Relaxed point defects in Al4Ga2O9 (C2/m)

Each is one defect in a periodic cell, named by the atoms that it adds and removes. Nearby atoms may have rearranged, and its site needn't be the most stable one. Unless it was free, the lattice is the bulk crystal's, which may come from another functional.

One O vacancy (Al32Ga16O71, charge +2), loosely relaxed in r2SCAN:
119
Lattice="-1.3891 8.8186 5.5172 -1.3891 -8.8186 5.5172 10.5513 0 5.5038" pbc="T T T"
O -0.311 -1.355 1.364
O -0.348 1.457 1.412
Al 0.7 0.067 1.681
O 1.072 -2.956 3.417
O 1.071 -0.011 3.413
Ga 3.919 -1.461 3.925
Ga 3.916 1.475 3.873
O 4.962 0.018 4.203
O -1.03 1.409 4.166
O -0.969 4.402 4.163
O -1.075 -4.536 4.313
Al 0.862 -4.434 4.478
Al 0.757 -1.52 4.542
Al 6.782 0.002 4.514
Al 0.699 1.247 4.701
Al 0.745 4.606 4.696
O 2.644 -4.409 5.125
O 2.519 1.477 5.125
O 2.561 4.343 5.053
O 2.557 -1.473 5.207
O 8.594 0.01 5.163
O 0.606 2.933 5.686
O 0.667 -5.876 5.75
O 6.6 1.473 5.836
O 0.619 -2.992 5.855
O 6.612 -1.473 5.855
O 0.622 5.932 5.932
O 0.564 -0.061 5.966
Ga -1.122 -5.869 6.095
Al 2.439 -5.866 6.524
Al 2.445 -2.977 6.532
Al 8.41 -1.457 6.533
Al 2.461 2.951 6.472
Al 2.416 -0.049 6.569
Al 8.355 1.416 6.569
Al 2.439 5.933 6.601
O 4.223 -0.01 6.828
O -1.69 1.408 6.834
O 4.267 2.992 6.811
O 4.257 5.836 6.837
O 4.274 -5.826 6.856
O 4.272 -3.005 6.863
O -1.706 -1.471 6.889
Al 5.281 -4.416 7.145
Ga 5.254 1.476 7.14
Ga -0.699 2.925 7.091
Al 5.248 4.413 7.142
Ga -0.678 -2.981 7.199
Ga 5.267 -1.488 7.152
Al -0.761 -0.04 7.196
Ga -0.774 5.929 7.179
O 2.052 -7.318 7.628
O 8.129 -2.964 7.638
O 2.082 1.486 7.587
O 8.006 2.928 7.614
O 2.103 4.405 7.635
O 2.081 -4.428 7.67
O 2.079 -1.514 7.654
O 8.054 -0.019 7.695
O 2.077 7.387 7.668
O 5.764 -7.313 8.929
O 5.731 -4.432 8.876
O 5.706 -1.491 8.927
O -0.319 0.02 8.891
O 5.69 1.465 8.907
O -0.245 2.93 8.854
O 5.672 4.418 8.852
O 5.704 7.349 8.927
O -0.287 -2.902 8.986
Ga 8.308 -5.902 9.208
Al 2.529 -4.417 9.374
Ga 8.491 -2.965 9.431
Ga 2.518 -1.5 9.431
Al 8.499 -0.024 9.395
Ga 2.538 1.479 9.377
Ga 8.516 2.927 9.356
Al 2.541 4.407 9.37
Ga 8.508 5.902 9.396
O 3.518 -5.831 9.686
O 3.522 -3.014 9.703
O -2.449 -1.398 9.736
O 9.485 -1.446 9.719
O 3.55 -0.014 9.693
O 3.527 2.991 9.669
O 3.515 5.834 9.679
Al 5.322 -5.864 10.042
Al 5.354 -2.956 10.023
Al 5.368 -0.008 10.022
Al -0.556 1.475 9.992
Al 5.356 2.953 9.993
Al 5.345 5.867 10.013
Al -0.627 -1.394 10.069
O 7.179 2.948 10.644
O 7.24 -5.87 10.742
O 7.154 -2.961 10.723
O 1.175 -1.453 10.736
O 7.219 -0.006 10.66
O 1.21 1.463 10.693
O 7.178 5.876 10.696
O 5.217 1.45 11.337
O 5.16 -4.421 11.395
O 5.216 -1.456 11.369
O -0.815 0.043 11.415
O 5.172 4.424 11.38
Al 1.026 0.029 12.049
Al 7.029 1.43 11.961
Al 7.002 4.426 11.955
Al 6.935 -4.374 12.081
Al 7.017 -1.454 12.052
O 8.823 4.408 12.32
O 2.841 0.019 12.381
O 8.766 -4.426 12.464
Ga 3.876 -1.468 12.669
Ga 3.9 1.488 12.663
O 6.643 2.928 13.001
O 6.633 -2.912 13.162
O 6.738 0.031 13.208
Al 7.109 0.019 14.941
O 8.054 1.517 15.295

One O vacancy (Al32Ga16O71, charge +1, atomic moments summing to 0.6 μB), loosely relaxed in r2SCAN:
119
Lattice="-1.3891 8.8186 5.5172 -1.3891 -8.8186 5.5172 10.5513 0 5.5038" pbc="T T T"
O -0.321 -1.398 1.343
O -0.304 1.433 1.348
Al 0.678 0.011 1.652
O 1.121 -2.941 3.419
O 1.071 -0.007 3.385
Ga 3.908 -1.477 3.902
Ga 3.923 1.476 3.871
O -0.983 4.39 4.139
O -1.021 -4.407 4.176
O 4.944 0.002 4.196
O -1.043 1.423 4.154
Al 0.788 -4.423 4.518
Al 0.757 -1.502 4.525
Al 6.766 0.001 4.508
Al 0.702 1.287 4.658
Al 0.744 4.568 4.651
O 2.619 -4.41 5.131
O 8.593 0.001 5.134
O 2.525 1.483 5.125
O 2.57 4.359 5.067
O 2.561 -1.459 5.197
O 0.605 2.938 5.713
O 0.632 -5.873 5.822
O 6.596 -1.469 5.837
O 6.599 1.461 5.834
O 0.625 -2.955 5.854
O 0.567 -0.039 5.938
O 0.619 5.909 5.901
Al 2.44 -5.864 6.496
Al 2.432 -2.964 6.523
Al 8.401 -1.45 6.505
Al 2.415 -0.031 6.544
Al 8.407 1.46 6.507
Al 2.453 2.952 6.476
Al 2.437 5.908 6.563
O 4.261 -5.826 6.842
O 4.259 -2.996 6.844
O 4.221 0.005 6.83
O -1.689 1.409 6.825
O 4.265 2.993 6.819
O 4.255 5.825 6.836
O -1.712 -1.434 6.863
Al 5.259 -4.41 7.14
Ga 5.26 -1.481 7.143
Ga 5.269 1.482 7.139
Ga -0.708 2.925 7.129
Al 5.26 4.41 7.139
Ga -0.664 -5.888 7.194
Ga -0.711 -2.944 7.159
Al -0.742 -0.02 7.191
Ga -0.751 5.906 7.186
O 2.053 -7.322 7.623
O 8.08 -2.932 7.603
O 2.084 -1.495 7.638
O 2.072 1.488 7.584
O 8.047 2.928 7.609
O 2.092 4.401 7.634
O 2.079 7.364 7.645
O 2.08 -4.426 7.67
O 8.077 0.005 7.661
O 5.694 -7.341 8.915
O 5.675 -4.408 8.859
O -0.295 -2.913 8.95
O 5.691 -1.48 8.918
O -0.292 0.007 8.888
O 5.69 1.48 8.915
O -0.266 2.929 8.899
O 5.669 4.406 8.858
O 5.691 7.338 8.917
Ga 8.491 -5.889 9.389
Al 2.532 -4.414 9.376
Ga 8.481 -2.933 9.386
Ga 2.518 -1.485 9.414
Al 8.488 -0.006 9.375
Ga 2.507 1.481 9.376
Ga 8.473 2.928 9.378
Al 2.511 4.404 9.369
Ga 8.488 5.886 9.377
O 3.518 -5.828 9.69
O 3.509 -3.001 9.698
O 9.484 -1.419 9.693
O 3.545 0.004 9.693
O 3.504 2.992 9.672
O 3.505 5.819 9.678
Al 5.351 -5.864 10.015
Al 5.345 -2.959 10.018
Al -0.633 -1.413 10.045
Al 5.369 0.002 10.022
Al -0.631 1.467 10.031
Al 5.336 2.954 10.012
Al 5.342 5.859 10.013
O 7.206 0.003 10.644
O 7.154 -5.871 10.69
O 7.154 -2.951 10.693
O 1.175 -1.467 10.717
O 1.181 1.461 10.695
O 7.158 2.947 10.684
O 7.16 5.862 10.682
O 5.159 -4.409 11.392
O 5.204 -1.459 11.354
O -0.813 0.005 11.416
O 5.21 1.464 11.35
O 5.16 4.407 11.391
Al 6.987 -4.418 12.017
Al 7.011 -1.46 12.024
Al 1.013 0.013 12.035
Al 7.015 1.453 12.024
Al 6.988 4.406 12.014
O 8.828 4.409 12.3
O 8.817 -4.428 12.35
O 2.826 0.007 12.36
Ga 3.869 -1.475 12.659
Ga 3.876 1.482 12.656
O 6.671 -2.94 13.124
O 6.689 2.93 13.123
O 6.699 -0.002 13.178
Al 7.099 -0.001 14.9
O 8.093 -1.419 15.212
O 8.098 1.413 15.196

One Ga vacancy (Al32Ga15O72, charge -3), loosely relaxed in r2SCAN:
119
Lattice="-1.3891 8.8186 5.5172 -1.3891 -8.8186 5.5172 10.5513 0 5.5038" pbc="T T T"
O -0.299 -1.337 1.347
Al 0.671 0.15 1.653
Ga -0.695 2.909 2.757
O 1.092 -2.912 3.416
O 1.164 0.001 3.365
O 1.113 2.926 3.472
Ga 3.888 -1.485 3.877
Ga 3.886 1.473 3.868
O -0.967 1.47 4.111
O -0.933 4.337 4.122
O -1.032 -4.362 4.207
O 4.923 -0.007 4.187
Al 0.788 -4.452 4.526
Al 0.741 -1.44 4.509
Al 6.748 -0.002 4.496
Al 0.793 1.459 4.542
Al 0.823 4.403 4.545
O 2.653 -4.355 5.113
O 8.572 -0.004 5.103
O 2.569 -1.456 5.189
O 2.597 1.455 5.213
O 2.645 4.416 5.168
O 0.709 -5.871 5.715
O 6.596 -1.457 5.831
O 6.568 1.454 5.805
O 0.622 -2.943 5.854
O 0.594 -0.005 5.916
O 0.682 2.949 5.912
O 0.641 5.874 5.869
Al 2.325 -5.865 6.514
Al 2.418 -2.954 6.499
Al 8.425 -1.44 6.51
Al 2.418 -0.002 6.524
Al 8.373 1.458 6.477
Al 2.445 5.864 6.526
Al 2.45 2.953 6.555
O 4.216 -5.821 6.828
O 4.249 -2.972 6.838
O 4.243 -0.006 6.833
O -1.704 1.371 6.834
O 4.282 5.828 6.842
O -1.683 -1.5 6.861
O 10.134 1.471 6.909
O 4.289 2.992 6.852
Al 5.212 -4.408 7.128
Ga 5.277 -1.485 7.143
Ga -0.766 2.931 7.061
Ga -0.716 -3.106 7.164
Al -0.726 -0.054 7.161
Ga 5.281 1.475 7.152
Al 5.274 4.413 7.155
Ga -0.722 5.945 7.155
O 8.05 2.924 7.546
O 2.108 -7.362 7.612
O 8.074 -2.912 7.603
O 2.105 -1.474 7.618
O 2.147 1.47 7.644
O 2.102 7.33 7.618
O 2.117 -4.39 7.668
O 8.001 0 7.654
O 2.159 4.417 7.693
O 5.618 -4.402 8.843
O -0.299 2.932 8.836
O 5.629 -7.349 8.892
O -0.208 -2.933 8.933
O 5.675 -1.489 8.919
O -0.315 -0.016 8.879
O 5.669 1.456 8.925
O 5.659 4.429 8.869
O 5.673 7.345 8.919
Al 2.504 -4.405 9.382
Ga 8.499 -2.874 9.382
Ga 2.498 -1.479 9.394
Al 8.494 0.151 9.366
Ga 2.569 1.482 9.42
Al 2.565 4.412 9.409
Ga 8.491 5.713 9.372
Ga 8.542 -5.889 9.474
O 3.488 -5.827 9.684
O 3.496 -2.99 9.695
O 9.465 -1.337 9.672
O 3.565 -0.027 9.708
O 3.561 2.997 9.708
O 3.528 5.847 9.699
Al 5.328 -5.866 9.982
Al 5.332 -2.955 10.011
Al -0.652 -1.466 10.02
Al 5.386 -0.005 10.043
Al -0.63 1.509 10.045
Al 5.452 2.954 10.021
Al 5.359 5.865 10.037
O 7.096 -5.87 10.625
O 7.203 -0.002 10.641
O 7.136 -2.945 10.667
O 1.179 -1.469 10.705
O 1.217 1.41 10.675
O 7.154 5.876 10.684
O 7.068 2.948 10.821
O 5.209 -1.468 11.348
O 5.13 -4.402 11.367
O -0.815 -0.001 11.414
O 5.172 1.41 11.379
O 5.124 4.463 11.423
Al 6.951 -4.417 11.992
Al 7.04 -1.467 12.034
Al 1.003 -0.006 12.01
Al 7.018 1.509 12.008
Al 6.989 4.366 12.01
O 2.824 -0.026 12.345
O 8.809 4.457 12.329
O 8.709 -4.483 12.415
Ga 3.819 1.482 12.634
Ga 3.891 -1.48 12.66
O 6.594 -2.933 13.121
O 6.704 -0.016 13.174
O 6.686 2.932 13.217
Al 7.115 -0.053 14.893
O 8.071 -1.501 15.193
O 8.093 1.371 15.219

One Ga vacancy (Al32Ga15O72, charge -2, atomic moments summing to 0.9 μB), loosely relaxed in r2SCAN:
119
Lattice="-1.3891 8.8186 5.5172 -1.3891 -8.8186 5.5172 10.5513 0 5.5038" pbc="T T T"
O -0.3 -1.336 1.345
Al 0.676 0.141 1.654
Ga -0.695 2.894 2.757
O 1.086 -2.908 3.413
O 1.156 0.008 3.368
O 1.099 2.927 3.47
Ga 3.89 -1.487 3.879
Ga 3.89 1.472 3.872
O -0.974 1.473 4.113
O -0.943 4.335 4.113
O -1.04 -4.365 4.218
O 4.926 -0.009 4.185
Al 0.783 -4.425 4.516
Al 0.742 -1.435 4.508
Al 6.747 -0.005 4.492
Al 0.796 1.453 4.554
Al 0.83 4.405 4.557
O 2.636 -4.372 5.119
O 8.572 -0.003 5.108
O 2.566 -1.461 5.189
O 2.595 1.456 5.214
O 2.644 4.414 5.169
O 0.7 -5.87 5.724
O 6.6 -1.461 5.831
O 6.571 1.456 5.806
O 0.622 -2.947 5.852
O 0.594 -0.004 5.912
O 0.674 2.95 5.91
O 0.639 5.871 5.866
Al 2.35 -5.864 6.533
Al 2.422 -2.952 6.506
Al 8.424 -1.437 6.51
Al 2.418 -0.004 6.527
Al 8.371 1.454 6.467
Al 2.446 5.866 6.529
Al 2.452 2.951 6.556
O 4.226 -5.822 6.829
O 4.253 -2.98 6.836
O 4.24 -0.008 6.835
O -1.699 1.373 6.835
O 4.279 5.83 6.843
O -1.682 -1.499 6.858
O 10.144 1.474 6.904
O 4.287 2.991 6.854
Al 5.224 -4.41 7.129
Ga 5.276 -1.487 7.14
Ga 5.276 1.472 7.148
Ga -0.76 2.928 7.078
Ga -0.707 -3.086 7.167
Al -0.723 -0.055 7.158
Al 5.269 4.414 7.152
Ga -0.721 5.949 7.152
O 8.064 2.928 7.548
O 2.1 -7.358 7.614
O 8.08 -2.909 7.606
O 2.098 -1.475 7.621
O 2.133 1.471 7.644
O 2.096 7.331 7.62
O 2.11 -4.392 7.67
O 8.012 0.007 7.651
O 2.146 4.415 7.692
O 5.63 -4.403 8.845
O 5.643 -7.348 8.893
O -0.223 -2.942 8.937
O 5.681 -1.487 8.916
O -0.32 -0.022 8.878
O 5.676 1.46 8.922
O -0.308 2.932 8.862
O 5.666 4.426 8.866
O 5.679 7.343 8.915
Al 2.508 -4.404 9.385
Ga 8.497 -2.869 9.384
Ga 2.501 -1.477 9.397
Al 8.491 0.143 9.364
Ga 2.558 1.484 9.419
Al 2.554 4.409 9.408
Ga 8.484 5.731 9.369
Ga 8.537 -5.891 9.457
O 3.49 -5.827 9.682
O 3.498 -2.988 9.693
O 9.466 -1.336 9.674
O 3.562 -0.017 9.711
O 3.551 2.997 9.708
O 3.524 5.839 9.701
Al 5.325 -5.867 9.981
Al 5.331 -2.952 10.008
Al -0.652 -1.471 10.023
Al 5.385 -0.006 10.037
Al -0.638 1.478 10.034
Al 5.428 2.954 10.005
Al 5.355 5.866 10.031
O 7.103 -5.869 10.627
O 7.205 0.004 10.642
O 7.138 -2.948 10.67
O 1.175 -1.464 10.704
O 1.197 1.428 10.68
O 7.156 5.87 10.683
O 7.071 2.948 10.817
O 5.212 -1.465 11.349
O 5.133 -4.404 11.368
O -0.816 0.004 11.41
O 5.189 1.427 11.374
O 5.14 4.448 11.419
Al 6.946 -4.414 11.979
Al 7.04 -1.468 12.029
Al 1.003 -0.006 12.017
Al 7.025 1.481 12.018
Al 6.994 4.391 12.019
O 2.825 -0.017 12.343
O 8.816 4.454 12.32
O 8.723 -4.486 12.418
Ga 3.831 1.484 12.635
Ga 3.887 -1.477 12.657
O 6.613 -2.941 13.115
O 6.707 -0.021 13.175
O 6.695 2.932 13.194
Al 7.11 -0.055 14.895
O 8.07 -1.499 15.194
O 8.086 1.372 15.22

One Al vacancy (Al31Ga16O72, charge -3), loosely relaxed in r2SCAN:
119
Lattice="-1.3891 8.8186 5.5172 -1.3891 -8.8186 5.5172 10.5513 0 5.5038" pbc="T T T"
O 1.206 -2.933 3.42
O 1.207 2.934 3.42
O 1.055 0.001 3.455
Ga 3.878 -1.482 3.863
Ga 3.879 1.483 3.863
O -0.944 -1.367 4.07
O -0.944 1.367 4.07
O -1.051 -4.313 4.178
O 4.912 0 4.171
O -1.051 4.314 4.178
Al 0.765 -4.394 4.513
Al 0.799 -1.457 4.547
Al 6.744 0.001 4.47
Al 0.799 1.459 4.546
Al 0.765 4.396 4.513
O 2.617 -4.406 5.149
O 8.536 0.001 5.063
O 2.618 4.407 5.15
O 2.598 -1.467 5.219
O 2.598 1.468 5.218
O 6.563 -1.467 5.801
O 6.563 1.469 5.801
O 0.619 -5.865 5.853
O 0.64 -2.948 5.87
O 0.64 2.949 5.87
O 0.619 5.865 5.853
O 0.627 0 5.957
Al 2.418 -5.855 6.496
Al 2.447 -2.955 6.531
Al 8.361 -1.456 6.476
Al 8.362 1.456 6.476
Al 2.447 2.956 6.531
Al 2.418 5.856 6.496
Al 2.418 0.001 6.55
O 4.247 -5.797 6.842
O 4.284 -2.994 6.845
O -1.705 -1.458 6.821
O 4.25 0.001 6.848
O -1.704 1.46 6.821
O 4.285 2.995 6.845
O 4.247 5.798 6.842
O 10.106 -1.367 6.951
O 10.106 1.368 6.951
Al 5.274 -4.409 7.147
Ga -0.738 -2.989 7.147
Al -0.761 0.001 7.072
Ga -0.738 2.99 7.147
Al 5.274 4.41 7.147
Ga -0.705 -6.068 7.173
Ga 5.284 -1.481 7.157
Ga 5.284 1.482 7.157
Ga -0.705 6.069 7.173
O 2.097 -7.321 7.605
O 7.955 -2.934 7.6
O 2.147 -1.487 7.644
O 8.098 0 7.565
O 2.147 1.488 7.644
O 7.955 2.934 7.6
O 2.097 7.322 7.605
O 2.114 -4.398 7.673
O 2.114 4.399 7.673
Al 9.854 0.001 8.262
O -0.308 0.001 8.773
O 5.626 -7.331 8.893
O 5.659 -4.419 8.865
O -0.311 -2.944 8.929
O 5.675 -1.497 8.932
O 5.675 1.499 8.932
O -0.311 2.945 8.928
O 5.659 4.42 8.865
O 5.626 7.332 8.893
Ga 8.511 -5.828 9.391
Al 2.499 -4.408 9.39
Ga 8.477 -2.749 9.364
Ga 2.573 -1.48 9.417
Ga 2.573 1.482 9.417
Ga 8.478 2.75 9.364
Al 2.499 4.41 9.39
Ga 8.511 5.829 9.391
O 3.488 -5.823 9.692
O 3.526 -3.02 9.695
O 3.603 0.001 9.722
O 3.526 3.022 9.695
O 3.489 5.824 9.692
Al 5.326 -5.862 10.006
Al 5.355 -2.962 10.041
Al -0.623 -1.41 10.024
Al 5.465 0.001 10.04
Al -0.623 1.411 10.024
Al 5.355 2.964 10.042
Al 5.326 5.863 10.006
O 7.132 -5.87 10.668
O 7.154 -2.953 10.685
O 1.224 -1.525 10.672
O 1.224 1.526 10.672
O 7.154 2.954 10.685
O 7.133 5.871 10.668
O 7.076 0.001 10.838
O -0.692 0.001 11.217
O 5.156 -4.411 11.388
O 5.16 -1.525 11.382
O 5.16 1.526 11.382
O 5.155 4.412 11.388
Al 7.008 -4.423 12.024
Al 7.006 -1.41 12.031
Al 0.919 0.001 12.014
Al 7.006 1.411 12.031
Al 7.008 4.424 12.024
O 2.781 0.001 12.332
O 8.823 -4.504 12.359
O 8.823 4.505 12.359
Ga 3.811 -1.481 12.637
Ga 3.812 1.482 12.637
O 6.695 -2.944 13.126
O 6.695 2.945 13.126
O 6.692 0.001 13.281
Al 7.145 0.001 14.983
O 8.088 -1.458 15.234
O 8.088 1.46 15.233

One Al vacancy (Al31Ga16O72, charge -2, atomic moments summing to 0.9 μB), loosely relaxed in r2SCAN:
119
Lattice="-1.3891 8.8186 5.5172 -1.3891 -8.8186 5.5172 10.5513 0 5.5038" pbc="T T T"
Al -0.695 0.006 2.759
O 1.193 -2.926 3.425
O 1.194 2.928 3.425
O 1.041 0.002 3.454
Ga 3.887 -1.485 3.867
Ga 3.887 1.485 3.867
O -0.951 -1.365 4.062
O -0.95 1.369 4.064
O -1.051 -4.312 4.18
O 4.914 0 4.17
O -1.051 4.314 4.18
Al 0.766 -4.394 4.515
Al 6.739 0.001 4.471
Al 0.766 4.395 4.515
Al 0.807 -1.462 4.56
Al 0.806 1.464 4.56
O 2.613 -4.411 5.149
O 8.542 0.001 5.073
O 2.613 4.412 5.149
O 2.598 -1.465 5.217
O 2.598 1.466 5.217
O 6.564 -1.465 5.803
O 6.564 1.466 5.803
O 0.615 -5.87 5.851
O 0.639 -2.946 5.868
O 0.62 0 5.948
O 0.639 2.947 5.868
O 0.615 5.871 5.851
Al 2.419 -5.858 6.502
Al 2.447 -2.958 6.534
Al 8.354 -1.461 6.461
Al 2.422 0.001 6.55
Al 8.356 1.464 6.461
Al 2.447 2.959 6.535
Al 2.419 5.858 6.502
O 4.249 -5.805 6.841
O 4.281 -2.998 6.845
O -1.699 -1.456 6.812
O 4.247 0.001 6.85
O -1.699 1.457 6.813
O 4.281 2.999 6.845
O 4.249 5.806 6.841
O 10.114 -1.363 6.957
O 10.113 1.368 6.956
Al 5.272 -4.412 7.145
Ga -0.736 -2.991 7.145
Al -0.755 0.001 7.083
Ga -0.737 2.992 7.146
Al 5.272 4.413 7.145
Ga -0.697 -6.052 7.178
Ga 5.275 -1.485 7.153
Ga 5.275 1.486 7.153
Ga -0.697 6.054 7.178
O 2.087 -7.324 7.61
O 7.969 -2.926 7.595
O 2.133 -1.485 7.642
O 8.117 0.002 7.565
O 2.133 1.486 7.642
O 7.969 2.928 7.595
O 2.087 7.324 7.61
O 2.108 -4.401 7.674
O 2.108 4.402 7.674
O -0.319 0 8.791
O 5.64 -7.333 8.895
O 5.666 -4.417 8.863
O -0.318 -2.947 8.927
O 5.685 -1.494 8.928
O 5.685 1.495 8.928
O -0.318 2.948 8.927
O 5.666 4.417 8.863
O 5.64 7.333 8.896
Ga 8.509 -5.826 9.392
Al 2.501 -4.406 9.392
Ga 8.47 -2.764 9.359
Ga 2.562 -1.479 9.415
Ga 2.562 1.479 9.415
Ga 8.47 2.765 9.359
Al 2.501 4.406 9.392
Ga 8.509 5.827 9.392
O 3.492 -5.82 9.692
O 3.524 -3.013 9.697
O 3.594 0 9.72
O 3.523 3.013 9.697
O 3.492 5.82 9.692
Al 5.326 -5.86 10.003
Al 5.354 -2.96 10.035
Al -0.628 -1.429 10.019
Al 5.448 0 10.024
Al -0.629 1.43 10.019
Al 5.354 2.961 10.036
Al 5.326 5.86 10.003
O 7.134 -5.871 10.669
O 7.158 -2.947 10.686
O 1.209 -1.509 10.676
O 1.208 1.509 10.676
O 7.158 2.948 10.686
O 7.134 5.873 10.67
O 7.086 0 10.824
O -0.705 0 11.232
O 5.159 -4.406 11.388
O 5.175 -1.509 11.379
O 5.175 1.51 11.379
O 5.16 4.407 11.388
Al 7.007 -4.424 12.022
Al 7.012 -1.428 12.035
Al 0.936 0 12.031
Al 7.012 1.429 12.035
Al 7.007 4.424 12.022
O 2.789 0 12.335
O 8.823 -4.504 12.357
O 8.824 4.506 12.357
Ga 3.821 -1.479 12.64
Ga 3.821 1.479 12.64
O 6.702 -2.947 13.128
O 6.702 2.947 13.127
O 6.702 0 13.264
Al 7.139 0.001 14.972
O 8.083 -1.456 15.243
O 8.083 1.457 15.242

One interstitial O atom (Al32Ga16O73, charge -2), loosely relaxed in r2SCAN:
121
Lattice="-1.3891 8.8186 5.5172 -1.3891 -8.8186 5.5172 10.5513 0 5.5038" pbc="T T T"
O -0.33 -1.434 1.312
Al 0.642 -0.013 1.632
O 1.06 -0.036 3.334
O 1.064 -2.969 3.407
O 1.12 2.928 3.441
Ga 3.936 -1.541 3.817
Ga 3.934 1.467 3.868
O 4.963 -0.037 4.118
O -1.039 1.419 4.182
O -0.995 4.404 4.203
Al 0.742 -1.468 4.492
Al 6.74 -0.014 4.506
Al 0.81 1.442 4.527
Al 0.848 4.425 4.528
Al 0.672 -4.384 4.598
O 2.64 4.561 5.025
O 2.573 -1.525 5.113
O 8.537 -0.044 5.143
O 2.581 1.316 5.074
O 2.536 -4.405 5.174
O 6.608 -1.519 5.816
O 6.583 1.461 5.828
O 0.633 5.92 5.815
O 0.602 -2.923 5.861
O 0.585 -0.039 5.868
O 0.717 2.951 5.875
O 0.571 -5.861 5.957
Al 2.496 -0.1 6.384
Al 2.533 5.974 6.373
Al 2.402 -5.86 6.52
Al 2.448 -2.993 6.493
Al 8.4 -1.473 6.483
Al 8.381 1.466 6.499
O 4.329 -0.085 6.703
O 4.374 5.911 6.724
O 4.252 -5.823 6.837
O 4.283 -3.019 6.836
O -1.63 1.46 6.849
O 4.223 3.005 6.821
O -1.67 4.368 6.845
O 10.193 1.407 6.902
Al 2.327 2.966 6.859
Al 5.268 -4.427 7.124
Ga -0.749 -2.92 7.135
Ga 5.309 -1.533 7.139
Al -0.702 0.011 7.133
Ga 5.19 1.47 7.116
Al 5.213 4.429 7.123
Ga -0.692 5.878 7.124
Ga -0.769 -5.89 7.218
Ga -0.513 2.935 7.345
O 2.366 1.235 7.504
O 2.36 4.691 7.538
O 2.092 -7.329 7.62
O 8.067 -2.943 7.588
O 2.135 -1.522 7.566
O 8.041 2.928 7.629
O 2.127 7.392 7.56
O 2.114 -4.411 7.67
O 8.058 -0.013 7.652
O 1.223 2.985 8.484
O 5.689 -4.403 8.848
O 5.662 4.408 8.838
O 5.705 -7.355 8.901
O -0.315 -2.895 8.897
O 5.708 -1.465 8.917
O -0.341 0.032 8.871
O 5.682 1.485 8.886
O 5.699 7.323 8.916
O -1.044 2.928 9.102
Ga 2.556 -1.431 9.34
Ga 2.366 1.557 9.314
Al 2.343 4.304 9.277
Ga 8.7 -5.883 9.389
Al 2.553 -4.395 9.37
Ga 8.397 -2.866 9.372
Al 8.495 0.03 9.366
Ga 8.52 2.931 9.401
Ga 8.492 5.852 9.369
O 3.545 -2.964 9.636
O 3.54 -5.824 9.675
O 9.457 -1.397 9.665
O 3.527 0.065 9.705
O 3.513 2.994 9.695
O 3.465 5.745 9.699
O 9.387 -4.258 9.911
Al 5.384 -5.871 10.001
Al 5.332 -2.945 10.015
Al -0.651 -1.449 10.006
Al 5.347 0.039 10.014
Al 5.313 2.954 9.997
Al 5.303 5.825 10.007
Al -0.75 1.421 10.107
O 1.188 -1.396 10.629
O 7.213 0.038 10.633
O 7.178 -5.873 10.685
O 7.102 -2.914 10.703
O 1.093 1.463 10.717
O 7.162 2.95 10.676
O 7.161 5.832 10.675
O 5.224 -1.4 11.337
O 5.152 -4.417 11.383
O -0.842 -0.014 11.415
O 5.239 1.485 11.358
O 5.185 4.386 11.399
Al 6.966 -4.422 12.011
Al 7.007 -1.437 12.008
Al 1.022 0.045 12.011
Al 7.078 1.485 12.024
Al 7.046 4.384 12.013
O 8.83 -1.394 12.332
O 2.849 0.034 12.334
O 8.755 -4.404 12.441
Ga 3.883 1.502 12.636
Ga 3.916 -1.418 12.654
O 6.643 -2.918 13.118
O 6.693 0.014 13.162
O 6.736 2.934 13.153
Al 7.015 -0.055 14.893
O 8.061 -1.435 15.179
O 7.966 1.282 15.379
